Relaxed structures from a DFT study of Mo(C6H6)2 adsorbed on hydroxylated anatase TiO2(001), with 4.7 terminal OH per nm²

They can include metastable forms and reference structures, such as a clean host or a free molecule. Learned potentials proposed many of the starting structures, and made any amorphous part.

A slab (C12H24MoO78Ti36), relaxed in r2SCAN+rVV10 with the first 63 atoms held:
151
Lattice="11.3252 0 0 0 11.3252 0 0 0 33" pbc="T T F"
H 8.209 0.358 5
H 1.219 0.565 5.51
H 5.074 3.08 5.616
O 7.602 0.597 5.709
H 11.316 2.146 5.725
O 0.296 0.587 5.818
O 3.492 0.589 5.821
H 3.692 1.567 5.768
H 7.426 2.144 5.76
O 11.254 3.138 5.788
O 4.137 3.077 5.883
O 7.269 3.125 5.881
O 0.017 5.879 6.621
O 3.733 5.895 6.627
O 7.56 5.909 6.598
O 11.28 9.149 6.622
O 3.805 9.166 6.598
O 7.571 9.197 6.658
Ti 11.31 4.165 7.205
Ti 3.755 10.856 7.22
Ti 7.536 10.867 7.233
Ti 3.772 4.221 7.28
Ti 7.527 4.213 7.252
Ti 11.322 10.812 7.269
Ti -0.001 7.499 7.414
Ti 3.772 7.538 7.405
Ti 7.549 7.511 7.417
O 9.453 11.131 7.65
O 5.666 11.151 7.643
O 1.909 3.917 7.657
O 9.411 4.004 7.693
O 5.644 4.198 7.778
O 5.663 7.532 7.775
O 9.434 7.519 7.785
O 1.884 7.566 7.78
O 1.871 10.9 7.752
O 3.765 3.738 9.233
O 7.541 3.722 9.218
O 11.323 3.737 9.187
O 7.551 11.246 9.197
O 11.315 11.25 9.237
O 3.781 11.277 9.204
O 3.774 7.502 9.328
O 7.546 7.479 9.333
O 11.324 7.494 9.337
Ti 1.874 3.714 9.639
Ti 9.431 3.734 9.633
Ti 5.655 11.305 9.639
Ti 9.438 11.298 9.65
Ti 5.659 3.75 9.663
Ti 1.887 7.501 9.727
Ti 5.658 7.518 9.728
Ti 9.437 7.51 9.728
Ti 1.89 11.271 9.658
O 1.877 1.839 10.058
O 5.665 1.846 10.059
O 9.434 1.844 10.06
O 1.883 5.615 10.093
O 5.657 5.631 10.125
O 9.435 5.617 10.103
O 1.894 9.389 10.119
O 5.66 9.404 10.093
O 9.427 9.398 10.096
O 5.643 11.289 11.609
O 9.436 11.295 11.639
O 1.873 3.722 11.672
O 5.66 3.721 11.695
O 9.43 3.723 11.683
O 1.883 7.511 11.673
O 5.662 7.516 11.702
O 9.426 7.507 11.691
O 1.883 11.296 11.661
Ti 1.887 9.411 12.029
Ti 5.652 9.41 12.021
Ti 9.427 9.411 12.02
Ti 5.645 1.831 12.072
Ti 1.886 1.861 12.092
Ti 9.426 1.86 12.085
Ti 1.882 5.611 12.086
Ti 5.664 5.59 12.115
Ti 9.431 5.599 12.119
O 3.769 9.411 12.433
O 7.542 9.414 12.42
O 11.319 9.386 12.421
O 3.757 1.837 12.541
O 7.548 1.814 12.507
O 11.315 1.809 12.547
O 3.777 5.62 12.531
O 11.321 5.594 12.544
O 7.54 5.612 12.582
O 5.664 1.45 13.983
O 1.895 6.035 13.991
O 1.88 9.414 13.993
O 9.431 9.422 13.986
O 5.656 9.47 13.982
O 1.877 1.742 14.111
O 9.411 1.684 14.1
O 5.629 5.783 14.123
O 9.452 5.872 14.079
Ti 3.77 9.431 14.347
Ti 7.537 9.4 14.33
Ti 11.321 9.403 14.322
Ti 0.012 1.443 14.493
Ti 3.786 1.424 14.518
Ti 7.535 1.385 14.457
Ti 7.549 6.049 14.548
Ti 0.015 6.087 14.497
Ti 3.77 6.103 14.475
O 3.809 7.783 15.125
O 7.516 7.768 15.126
O 11.313 7.788 15.141
O 7.571 11.047 15.134
O 11.323 11.093 15.079
O 3.725 11.065 15.16
O 4.083 2.492 15.916
O 7.21 2.501 15.897
O 0.261 5.038 15.916
O 3.408 4.973 15.899
O 11.24 2.491 16.031
H 3.862 3.468 15.971
H 0.108 4.054 16.009
O 7.614 5.064 16.012
H 6.261 2.524 16.124
H 7.554 4.074 16.052
H 2.458 4.952 16.114
H 10.523 2.294 16.648
H 9.395 7.569 16.63
H 9.434 11.159 16.564
C 9.487 11.203 17.642
C 9.444 7.587 17.709
H 0.329 11.153 17.698
H 0.28 7.581 17.757
H 7.337 11.217 17.89
H 7.297 7.627 17.956
C 10.749 11.188 18.291
C 10.703 7.599 18.354
C 8.291 11.223 18.401
C 8.252 7.628 18.466
Mo 9.53 9.431 19.075
C 10.812 11.194 19.707
C 10.77 7.65 19.768
C 8.356 11.228 19.817
C 8.316 7.679 19.881
H 0.448 11.164 20.206
H 0.406 7.676 20.265
H 7.444 11.223 20.401
H 7.406 7.726 20.464
C 9.575 7.688 20.532
C 9.616 11.214 20.47
H 9.624 7.743 21.613
H 9.663 11.198 21.551

A slab (C12H24MoO78Ti36), relaxed in r2SCAN+rVV10 with the first 63 atoms held:
151
Lattice="11.3252 0 0 0 11.3252 0 0 0 33" pbc="T T F"
H 8.209 0.358 5
H 1.219 0.565 5.51
H 5.074 3.08 5.616
O 7.602 0.597 5.709
H 11.316 2.146 5.725
O 0.296 0.587 5.818
O 3.492 0.589 5.821
H 3.692 1.567 5.768
H 7.426 2.144 5.76
O 11.254 3.138 5.788
O 4.137 3.077 5.883
O 7.269 3.125 5.881
O 0.017 5.879 6.621
O 3.733 5.895 6.627
O 7.56 5.909 6.598
O 11.28 9.149 6.622
O 3.805 9.166 6.598
O 7.571 9.197 6.658
Ti 11.31 4.165 7.205
Ti 3.755 10.856 7.22
Ti 7.536 10.867 7.233
Ti 3.772 4.221 7.28
Ti 7.527 4.213 7.252
Ti 11.322 10.812 7.269
Ti -0.001 7.499 7.414
Ti 3.772 7.538 7.405
Ti 7.549 7.511 7.417
O 9.453 11.131 7.65
O 5.666 11.151 7.643
O 1.909 3.917 7.657
O 9.411 4.004 7.693
O 5.644 4.198 7.778
O 5.663 7.532 7.775
O 9.434 7.519 7.785
O 1.884 7.566 7.78
O 1.871 10.9 7.752
O 3.765 3.738 9.233
O 7.541 3.722 9.218
O 11.323 3.737 9.187
O 7.551 11.246 9.197
O 11.315 11.25 9.237
O 3.781 11.277 9.204
O 3.774 7.502 9.328
O 7.546 7.479 9.333
O 11.324 7.494 9.337
Ti 1.874 3.714 9.639
Ti 9.431 3.734 9.633
Ti 5.655 11.305 9.639
Ti 9.438 11.298 9.65
Ti 5.659 3.75 9.663
Ti 1.887 7.501 9.727
Ti 5.658 7.518 9.728
Ti 9.437 7.51 9.728
Ti 1.89 11.271 9.658
O 1.877 1.839 10.058
O 5.665 1.846 10.059
O 9.434 1.844 10.06
O 1.883 5.615 10.093
O 5.657 5.631 10.125
O 9.435 5.617 10.103
O 1.894 9.389 10.119
O 5.66 9.404 10.093
O 9.427 9.398 10.096
O 5.649 11.289 11.61
O 9.448 11.297 11.642
O 1.873 3.72 11.677
O 5.677 3.722 11.695
O 9.426 3.726 11.678
O 1.89 7.509 11.675
O 5.663 7.516 11.702
O 9.432 7.508 11.689
O 1.886 11.292 11.657
Ti 1.891 9.408 12.03
Ti 5.665 9.411 12.02
Ti 9.432 9.413 12.019
Ti 5.66 1.831 12.075
Ti 1.887 1.853 12.099
Ti 9.432 1.867 12.082
Ti 1.88 5.607 12.09
Ti 5.675 5.589 12.115
Ti 9.429 5.602 12.117
O 0.002 9.382 12.423
O 3.774 9.412 12.432
O 7.549 9.415 12.419
O 3.768 1.847 12.533
O 7.559 1.803 12.517
O 11.313 1.817 12.549
O 3.78 5.614 12.531
O 11.322 5.596 12.544
O 7.543 5.625 12.58
O 5.673 1.459 13.987
O 1.895 6.023 14.003
O 1.885 9.417 14.005
O 9.437 9.422 13.976
O 5.668 9.477 13.98
O 1.883 1.661 14.088
O 9.42 1.748 14.109
O 5.637 5.776 14.123
O 9.45 5.866 14.073
Ti 3.783 9.428 14.338
Ti 7.55 9.411 14.336
Ti 11.32 9.398 14.324
Ti 3.792 1.416 14.497
Ti 7.548 1.401 14.48
Ti 11.308 1.437 14.501
Ti 0.004 6.082 14.5
Ti 3.781 6.089 14.464
Ti 7.559 6.062 14.561
O 3.83 7.773 15.107
O 7.528 7.782 15.129
O 11.299 7.785 15.144
O 7.603 11.061 15.138
O 11.301 11.089 15.085
O 3.756 11.058 15.157
O 4.027 2.477 15.915
O 7.182 2.52 15.902
O 0.217 5.031 15.919
O 3.428 4.979 15.911
H 3.837 3.459 15.97
H 0.075 4.05 16.029
O 7.617 5.073 16.016
O 0.018 2.459 16.054
H 6.233 2.541 16.121
H 7.555 4.082 16.06
H 2.483 4.977 16.142
H 1.94 7.672 16.594
H 1.853 11.227 16.565
H 0.547 2.12 16.788
C 1.814 11.269 17.644
C 1.956 7.671 17.674
H 10.977 11.112 17.742
H 4.113 7.801 17.797
H 3.964 0.058 17.851
H 11.129 7.564 17.851
C 0.566 11.193 18.317
C 3.022 0.016 18.382
C 0.739 7.618 18.393
C 3.191 7.753 18.361
Mo 1.875 9.49 19.065
C 0.529 11.191 19.735
C 2.983 0.01 19.798
C 0.756 7.65 19.809
C 3.208 7.783 19.777
H 4.15 7.863 20.306
H 10.907 11.114 20.252
H 3.905 0.043 20.365
H 11.151 7.627 20.362
C 1.99 7.732 20.502
C 1.738 11.261 20.474
H 2.002 7.772 21.584
H 1.71 11.237 21.556

A slab (C12H24MoO78Ti36), relaxed in r2SCAN+rVV10 with the first 63 atoms held:
151
Lattice="11.3252 0 0 0 11.3252 0 0 0 33" pbc="T T F"
H 8.209 0.358 5
H 1.219 0.565 5.51
H 5.074 3.08 5.616
O 7.602 0.597 5.709
H 11.316 2.146 5.725
O 0.296 0.587 5.818
O 3.492 0.589 5.821
H 3.692 1.567 5.768
H 7.426 2.144 5.76
O 11.254 3.138 5.788
O 4.137 3.077 5.883
O 7.269 3.125 5.881
O 0.017 5.879 6.621
O 3.733 5.895 6.627
O 7.56 5.909 6.598
O 11.28 9.149 6.622
O 3.805 9.166 6.598
O 7.571 9.197 6.658
Ti 11.31 4.165 7.205
Ti 3.755 10.856 7.22
Ti 7.536 10.867 7.233
Ti 3.772 4.221 7.28
Ti 7.527 4.213 7.252
Ti 11.322 10.812 7.269
Ti -0.001 7.499 7.414
Ti 3.772 7.538 7.405
Ti 7.549 7.511 7.417
O 9.453 11.131 7.65
O 5.666 11.151 7.643
O 1.909 3.917 7.657
O 9.411 4.004 7.693
O 5.644 4.198 7.778
O 5.663 7.532 7.775
O 9.434 7.519 7.785
O 1.884 7.566 7.78
O 1.871 10.9 7.752
O 3.765 3.738 9.233
O 7.541 3.722 9.218
O 11.323 3.737 9.187
O 7.551 11.246 9.197
O 11.315 11.25 9.237
O 3.781 11.277 9.204
O 3.774 7.502 9.328
O 7.546 7.479 9.333
O 11.324 7.494 9.337
Ti 1.874 3.714 9.639
Ti 9.431 3.734 9.633
Ti 5.655 11.305 9.639
Ti 9.438 11.298 9.65
Ti 5.659 3.75 9.663
Ti 1.887 7.501 9.727
Ti 5.658 7.518 9.728
Ti 9.437 7.51 9.728
Ti 1.89 11.271 9.658
O 1.877 1.839 10.058
O 5.665 1.846 10.059
O 9.434 1.844 10.06
O 1.883 5.615 10.093
O 5.657 5.631 10.125
O 9.435 5.617 10.103
O 1.894 9.389 10.119
O 5.66 9.404 10.093
O 9.427 9.398 10.096
O 5.635 11.29 11.614
O 9.432 11.295 11.636
O 1.875 3.72 11.673
O 5.665 3.721 11.696
O 9.429 3.721 11.682
O 1.885 7.512 11.673
O 5.662 7.516 11.702
O 9.433 7.507 11.694
O 1.895 11.297 11.66
Ti 1.89 9.411 12.029
Ti 5.654 9.411 12.018
Ti 9.427 9.41 12.017
Ti 5.644 1.832 12.077
Ti 1.886 1.86 12.092
Ti 9.421 1.858 12.08
Ti 1.886 5.611 12.085
Ti 5.672 5.59 12.115
Ti 9.436 5.596 12.118
O 3.77 9.406 12.435
O 7.541 9.412 12.416
O 11.322 9.403 12.415
O 7.544 1.8 12.503
O 11.315 1.795 12.541
O 0.002 5.593 12.538
O 3.784 5.617 12.532
O 3.754 1.838 12.553
O 7.546 5.619 12.582
O 5.667 1.486 14.004
O 1.9 6.039 13.987
O 1.881 9.423 13.999
O 9.43 9.434 13.976
O 5.659 9.478 13.984
O 9.407 1.699 14.087
O 1.866 1.752 14.123
O 5.638 5.778 14.128
O 9.461 5.84 14.083
Ti 3.776 9.436 14.345
Ti 7.538 9.402 14.327
Ti 11.317 9.422 14.313
Ti 3.784 1.436 14.529
Ti 7.541 1.379 14.459
Ti 0.007 1.451 14.485
Ti 0.019 6.091 14.491
Ti 3.779 6.1 14.473
Ti 7.56 6.05 14.553
O 3.811 7.784 15.113
O 7.542 7.769 15.114
O 11.297 7.791 15.105
O 7.591 11.049 15.135
O 11.307 11.101 15.087
O 3.722 11.072 15.157
O 4.035 2.492 15.941
O 7.291 2.499 15.919
O 3.392 4.989 15.904
O 0.304 5.08 15.944
O 11.151 2.548 15.99
H 3.84 3.471 15.991
H 0.155 4.093 16.003
H 7.579 4.079 16.048
O 7.635 5.07 16.023
H 2.434 4.961 16.09
H 6.364 2.488 16.216
H 10.259 2.548 16.358
H 9.48 9.874 16.685
H 1.731 10.068 16.727
H 9.556 7.376 16.922
H 1.776 7.564 16.859
C 9.485 9.412 17.665
C 1.752 9.566 17.687
C 9.524 8.003 17.801
C 1.785 8.152 17.765
H 9.46 11.315 18.707
H 1.674 0.098 18.803
C 9.474 10.238 18.816
Mo 11.298 8.883 18.949
C 1.719 10.344 18.871
C 1.791 7.513 19.028
H 1.793 6.432 19.082
C 9.555 7.418 19.088
H 9.608 6.341 19.184
C 1.725 9.704 20.137
C 9.502 9.652 20.107
C 9.544 8.241 20.243
C 1.763 8.288 20.215
H 1.683 10.295 21.043
H 9.512 10.282 20.988
H 1.747 7.8 21.181
H 9.587 7.794 21.228

A slab (C12H24MoO78Ti36), relaxed in r2SCAN+rVV10 with the first 63 atoms held:
151
Lattice="11.3252 0 0 0 11.3252 0 0 0 33" pbc="T T F"
H 8.209 0.358 5
H 1.219 0.565 5.51
H 5.074 3.08 5.616
O 7.602 0.597 5.709
H 11.316 2.146 5.725
O 0.296 0.587 5.818
O 3.492 0.589 5.821
H 3.692 1.567 5.768
H 7.426 2.144 5.76
O 11.254 3.138 5.788
O 4.137 3.077 5.883
O 7.269 3.125 5.881
O 0.017 5.879 6.621
O 3.733 5.895 6.627
O 7.56 5.909 6.598
O 11.28 9.149 6.622
O 3.805 9.166 6.598
O 7.571 9.197 6.658
Ti 11.31 4.165 7.205
Ti 3.755 10.856 7.22
Ti 7.536 10.867 7.233
Ti 3.772 4.221 7.28
Ti 7.527 4.213 7.252
Ti 11.322 10.812 7.269
Ti -0.001 7.499 7.414
Ti 3.772 7.538 7.405
Ti 7.549 7.511 7.417
O 9.453 11.131 7.65
O 5.666 11.151 7.643
O 1.909 3.917 7.657
O 9.411 4.004 7.693
O 5.644 4.198 7.778
O 5.663 7.532 7.775
O 9.434 7.519 7.785
O 1.884 7.566 7.78
O 1.871 10.9 7.752
O 3.765 3.738 9.233
O 7.541 3.722 9.218
O 11.323 3.737 9.187
O 7.551 11.246 9.197
O 11.315 11.25 9.237
O 3.781 11.277 9.204
O 3.774 7.502 9.328
O 7.546 7.479 9.333
O 11.324 7.494 9.337
Ti 1.874 3.714 9.639
Ti 9.431 3.734 9.633
Ti 5.655 11.305 9.639
Ti 9.438 11.298 9.65
Ti 5.659 3.75 9.663
Ti 1.887 7.501 9.727
Ti 5.658 7.518 9.728
Ti 9.437 7.51 9.728
Ti 1.89 11.271 9.658
O 1.877 1.839 10.058
O 5.665 1.846 10.059
O 9.434 1.844 10.06
O 1.883 5.615 10.093
O 5.657 5.631 10.125
O 9.435 5.617 10.103
O 1.894 9.389 10.119
O 5.66 9.404 10.093
O 9.427 9.398 10.096
O 5.638 11.289 11.611
O 9.436 11.295 11.637
O 1.864 3.721 11.673
O 5.669 3.721 11.696
O 9.432 3.721 11.683
O 1.881 7.512 11.671
O 5.664 7.516 11.703
O 9.431 7.506 11.693
O 1.889 11.297 11.662
Ti 1.882 9.411 12.029
Ti 5.658 9.41 12.02
Ti 9.43 9.41 12.016
Ti 5.646 1.831 12.075
Ti 1.883 1.861 12.094
Ti 9.424 1.858 12.084
Ti 1.878 5.612 12.085
Ti 5.674 5.59 12.116
Ti 9.436 5.596 12.12
O 3.769 9.406 12.427
O 7.544 9.415 12.418
O 11.319 9.394 12.423
O 3.754 1.844 12.547
O 7.548 1.803 12.508
O 11.314 1.794 12.548
O 3.78 5.612 12.524
O 11.322 5.599 12.546
O 7.548 5.618 12.584
O 5.664 1.459 13.989
O 1.898 6.049 13.983
O 1.88 9.415 13.996
O 9.431 9.42 13.978
O 5.66 9.479 13.982
O 1.871 1.747 14.122
O 9.409 1.691 14.098
O 5.635 5.778 14.122
O 9.459 5.841 14.091
Ti 3.772 9.43 14.331
Ti 7.549 9.401 14.33
Ti 11.312 9.406 14.329
Ti 0.008 1.435 14.494
Ti 3.786 1.433 14.518
Ti 7.539 1.378 14.462
Ti 0.017 6.091 14.507
Ti 3.773 6.094 14.458
Ti 7.562 6.05 14.556
O 3.82 7.777 15.099
O 7.517 7.768 15.12
O 11.309 7.789 15.143
O 7.58 11.046 15.14
O 3.725 11.072 15.145
O 11.316 11.087 15.094
O 4.08 2.487 15.936
O 7.216 2.502 15.901
O 0.33 5.043 15.921
O 3.394 4.979 15.893
O 11.198 2.517 16.011
H 3.864 3.463 15.983
H 0.164 4.059 15.993
H 7.527 4.077 16.05
O 7.589 5.068 16.025
H 6.266 2.519 16.123
H 2.434 4.934 16.065
H 10.359 2.45 16.484
H 1.954 9.697 16.527
H 5.553 9.703 16.535
H 2.005 7.262 17.11
H 5.595 7.286 17.192
C 1.946 9.38 17.562
C 5.551 9.418 17.579
C 1.974 8.005 17.895
C 5.577 8.054 17.953
H 1.943 0.091 18.307
H 5.448 0.149 18.262
C 1.937 10.367 18.578
C 5.497 10.435 18.564
Mo 3.745 9.025 18.923
C 1.989 7.612 19.255
C 5.556 7.703 19.325
H 2.03 6.561 19.512
H 5.558 6.659 19.613
C 1.95 9.973 19.94
C 5.479 10.083 19.937
C 1.975 8.594 20.278
C 5.511 8.716 20.317
H 1.962 10.72 20.723
H 5.421 10.853 20.695
H 2.005 8.292 21.317
H 5.477 8.446 21.365

A slab (C12H24MoO78Ti36, net moment 1.2 μB), relaxed in r2SCAN+rVV10 with the first 63 atoms held:
151
Lattice="11.3252 0 0 0 11.3252 0 0 0 33" pbc="T T F"
H 8.209 0.358 5
H 1.219 0.565 5.51
H 5.074 3.08 5.616
O 7.602 0.597 5.709
H 11.316 2.146 5.725
O 0.296 0.587 5.818
O 3.492 0.589 5.821
H 3.692 1.567 5.768
H 7.426 2.144 5.76
O 11.254 3.138 5.788
O 4.137 3.077 5.883
O 7.269 3.125 5.881
O 0.017 5.879 6.621
O 3.733 5.895 6.627
O 7.56 5.909 6.598
O 11.28 9.149 6.622
O 3.805 9.166 6.598
O 7.571 9.197 6.658
Ti 11.31 4.165 7.205
Ti 3.755 10.856 7.22
Ti 7.536 10.867 7.233
Ti 3.772 4.221 7.28
Ti 7.527 4.213 7.252
Ti 11.322 10.812 7.269
Ti -0.001 7.499 7.414
Ti 3.772 7.538 7.405
Ti 7.549 7.511 7.417
O 9.453 11.131 7.65
O 5.666 11.151 7.643
O 1.909 3.917 7.657
O 9.411 4.004 7.693
O 5.644 4.198 7.778
O 5.663 7.532 7.775
O 9.434 7.519 7.785
O 1.884 7.566 7.78
O 1.871 10.9 7.752
O 3.765 3.738 9.233
O 7.541 3.722 9.218
O 11.323 3.737 9.187
O 7.551 11.246 9.197
O 11.315 11.25 9.237
O 3.781 11.277 9.204
O 3.774 7.502 9.328
O 7.546 7.479 9.333
O 11.324 7.494 9.337
Ti 1.874 3.714 9.639
Ti 9.431 3.734 9.633
Ti 5.655 11.305 9.639
Ti 9.438 11.298 9.65
Ti 5.659 3.75 9.663
Ti 1.887 7.501 9.727
Ti 5.658 7.518 9.728
Ti 9.437 7.51 9.728
Ti 1.89 11.271 9.658
O 1.877 1.839 10.058
O 5.665 1.846 10.059
O 9.434 1.844 10.06
O 1.883 5.615 10.093
O 5.657 5.631 10.125
O 9.435 5.617 10.103
O 1.894 9.389 10.119
O 5.66 9.404 10.093
O 9.427 9.398 10.096
O 5.64 11.29 11.612
O 9.435 11.295 11.638
O 1.874 3.721 11.673
O 5.66 3.721 11.695
O 9.434 3.722 11.684
O 1.883 7.511 11.673
O 5.666 7.515 11.702
O 9.431 7.507 11.693
O 1.889 11.297 11.661
Ti 1.891 9.41 12.026
Ti 5.652 9.41 12.017
Ti 9.431 9.41 12.017
Ti 5.641 1.832 12.07
Ti 1.888 1.86 12.087
Ti 9.423 1.858 12.079
Ti 1.886 5.611 12.083
Ti 5.667 5.591 12.112
Ti 9.438 5.598 12.117
O 3.771 9.407 12.433
O 7.544 9.413 12.417
O 11.322 9.394 12.419
O 7.546 1.81 12.504
O 11.316 1.801 12.546
O 0.001 5.595 12.547
O 3.781 5.621 12.532
O 3.753 1.836 12.55
O 7.546 5.611 12.585
O 5.664 1.468 13.993
O 1.901 6.043 13.991
O 1.884 9.417 13.995
O 9.433 9.423 13.988
O 5.659 9.47 13.983
O 9.408 1.681 14.098
O 1.872 1.752 14.126
O 5.634 5.785 14.126
O 9.459 5.871 14.087
Ti 0 9.412 14.316
Ti 3.773 9.433 14.345
Ti 7.539 9.398 14.32
Ti 7.534 1.381 14.447
Ti 0.015 1.446 14.481
Ti 3.786 1.429 14.524
Ti 7.554 6.048 14.543
Ti 0.025 6.096 14.495
Ti 3.775 6.107 14.473
O 3.814 7.787 15.127
O 7.521 7.766 15.126
O 11.317 7.795 15.143
O 7.571 11.044 15.131
O 0 11.092 15.086
O 3.73 11.068 15.161
O 4.073 2.49 15.932
O 7.245 2.494 15.906
O 3.411 4.978 15.898
O 0.286 5.06 15.93
O 11.172 2.522 16.003
H 3.861 3.467 15.977
H 0.141 4.074 15.996
H 7.561 4.077 16.047
O 7.619 5.067 16.016
H 6.298 2.518 16.139
H 2.457 4.959 16.1
H 10.301 2.491 16.418
H 9.445 11.105 16.54
H 9.425 7.545 16.571
C 9.461 11.14 17.62
C 9.448 7.537 17.65
H 0.28 7.556 17.75
H 0.296 11.123 17.742
H 7.296 7.553 17.84
H 7.306 11.121 17.794
C 10.69 7.552 18.327
C 8.241 11.141 18.339
C 10.699 11.14 18.308
C 8.236 7.552 18.378
Mo 9.478 9.358 19.047
C 10.721 7.58 19.743
C 10.718 11.138 19.726
C 8.264 7.581 19.794
C 8.258 11.138 19.757
H 0.344 7.613 20.264
H 0.336 11.114 20.255
H 7.328 11.114 20.31
H 7.338 7.614 20.355
C 9.507 7.594 20.478
C 9.497 11.137 20.45
H 9.511 11.112 21.532
H 9.529 7.637 21.559

A slab (C12H24MoO78Ti36), relaxed in r2SCAN+rVV10 with the first 63 atoms held:
151
Lattice="11.3252 0 0 0 11.3252 0 0 0 33" pbc="T T F"
H 8.209 0.358 5
H 1.219 0.565 5.51
H 5.074 3.08 5.616
O 7.602 0.597 5.709
H 11.316 2.146 5.725
O 0.296 0.587 5.818
O 3.492 0.589 5.821
H 3.692 1.567 5.768
H 7.426 2.144 5.76
O 11.254 3.138 5.788
O 4.137 3.077 5.883
O 7.269 3.125 5.881
O 0.017 5.879 6.621
O 3.733 5.895 6.627
O 7.56 5.909 6.598
O 11.28 9.149 6.622
O 3.805 9.166 6.598
O 7.571 9.197 6.658
Ti 11.31 4.165 7.205
Ti 3.755 10.856 7.22
Ti 7.536 10.867 7.233
Ti 3.772 4.221 7.28
Ti 7.527 4.213 7.252
Ti 11.322 10.812 7.269
Ti -0.001 7.499 7.414
Ti 3.772 7.538 7.405
Ti 7.549 7.511 7.417
O 9.453 11.131 7.65
O 5.666 11.151 7.643
O 1.909 3.917 7.657
O 9.411 4.004 7.693
O 5.644 4.198 7.778
O 5.663 7.532 7.775
O 9.434 7.519 7.785
O 1.884 7.566 7.78
O 1.871 10.9 7.752
O 3.765 3.738 9.233
O 7.541 3.722 9.218
O 11.323 3.737 9.187
O 7.551 11.246 9.197
O 11.315 11.25 9.237
O 3.781 11.277 9.204
O 3.774 7.502 9.328
O 7.546 7.479 9.333
O 11.324 7.494 9.337
Ti 1.874 3.714 9.639
Ti 9.431 3.734 9.633
Ti 5.655 11.305 9.639
Ti 9.438 11.298 9.65
Ti 5.659 3.75 9.663
Ti 1.887 7.501 9.727
Ti 5.658 7.518 9.728
Ti 9.437 7.51 9.728
Ti 1.89 11.271 9.658
O 1.877 1.839 10.058
O 5.665 1.846 10.059
O 9.434 1.844 10.06
O 1.883 5.615 10.093
O 5.657 5.631 10.125
O 9.435 5.617 10.103
O 1.894 9.389 10.119
O 5.66 9.404 10.093
O 9.427 9.398 10.096
O 5.651 11.292 11.614
O 9.442 11.299 11.642
O 1.871 3.72 11.678
O 5.678 3.722 11.695
O 9.424 3.726 11.678
O 1.885 7.508 11.677
O 5.663 7.516 11.703
O 9.431 7.508 11.69
O 1.889 11.291 11.656
Ti 1.888 9.406 12.027
Ti 5.666 9.411 12.016
Ti 9.43 9.413 12.015
Ti 1.888 1.85 12.093
Ti 5.661 1.833 12.075
Ti 9.431 1.867 12.075
Ti 1.875 5.605 12.088
Ti 5.675 5.59 12.111
Ti 9.426 5.603 12.113
O 0 9.389 12.42
O 3.774 9.41 12.427
O 7.548 9.414 12.418
O 3.768 1.843 12.535
O 7.562 1.8 12.526
O 11.311 1.809 12.544
O 3.778 5.615 12.531
O 11.318 5.598 12.546
O 7.541 5.625 12.582
O 5.671 1.492 14.002
O 1.891 6.015 14.008
O 1.885 9.416 14.006
O 9.435 9.421 13.976
O 5.667 9.478 13.98
O 1.881 1.649 14.084
O 9.426 1.762 14.127
O 5.635 5.774 14.127
O 9.447 5.871 14.075
Ti 3.783 9.424 14.326
Ti 7.549 9.413 14.331
Ti 11.317 9.404 14.317
Ti 3.79 1.414 14.494
Ti 7.55 1.408 14.484
Ti 11.305 1.434 14.488
Ti 3.781 6.087 14.457
Ti 11.323 6.09 14.497
Ti 7.557 6.065 14.56
O 3.828 7.772 15.103
O 7.523 7.785 15.13
O 11.299 7.791 15.146
O 7.599 11.066 15.133
O 11.301 11.083 15.09
O 3.759 11.056 15.152
O 3.968 2.462 15.935
O 7.201 2.521 15.921
O 3.428 4.981 15.914
O 0.199 5.052 15.934
O 0.083 2.47 16.037
H 3.814 3.45 15.975
H 0.051 4.07 16.013
O 7.616 5.08 16.021
H 6.254 2.544 16.142
H 7.564 4.088 16.064
H 2.476 4.979 16.12
H 1.913 7.644 16.542
H 1.847 11.164 16.543
H 0.857 2.279 16.585
C 1.952 7.618 17.621
C 1.857 11.202 17.623
H 4.112 7.709 17.696
H 4.014 11.264 17.739
H 11.129 7.553 17.84
H 11.026 11.105 17.804
C 3.203 7.666 18.282
C 0.637 11.156 18.345
C 3.095 11.245 18.31
C 0.75 7.578 18.365
Mo 1.938 9.416 19.038
C 3.252 7.676 19.698
C 3.116 11.236 19.726
C 0.797 7.589 19.781
C 0.658 11.149 19.763
H 4.205 7.733 20.207
H 11.056 11.09 20.318
H 4.061 11.243 20.254
C 2.049 7.637 20.449
H 11.204 7.58 20.354
C 1.898 11.188 20.453
H 2.084 7.666 21.53
H 1.915 11.16 21.535
